Relaxed point defects in HfZr4C4 (I4/m)

Each is one defect in a periodic cell, named by the atoms that it adds and removes. Nearby atoms may have rearranged, and its site needn't be the most stable one. Unless it was free, the lattice is the bulk crystal's, which may come from another functional.

One interstitial He atom (C8HeHf2Zr8, net moment 1 μB), relaxed in r2SCAN with the lattice free:
19
Lattice="3.7374 -3.7391 2.3641 3.7361 3.7364 2.3619 -0.002 -0.0028 9.4552" pbc="T T T"
C 2.901 -1.552 2.426
Zr 2.223 0.832 2.444
Zr 2.778 -1.391 4.801
C 5.162 -0.736 4.788
C 2.077 0.729 4.783
Zr 4.449 1.379 4.792
Hf 7.337 -0.01 5.092
C 2.861 -1.531 7.147
Zr 2.25 0.838 7.131
C 4.328 1.528 7.144
Zr 4.998 -0.838 7.152
Hf 7.355 -0.002 9.403
Zr 2.757 -1.366 9.5
C 5.132 -0.731 9.511
C 2.065 0.717 9.516
Zr 4.453 1.352 9.511
Zr 4.965 -0.855 11.878
C 4.345 1.536 11.881
He 7.368 -0.038 12.569
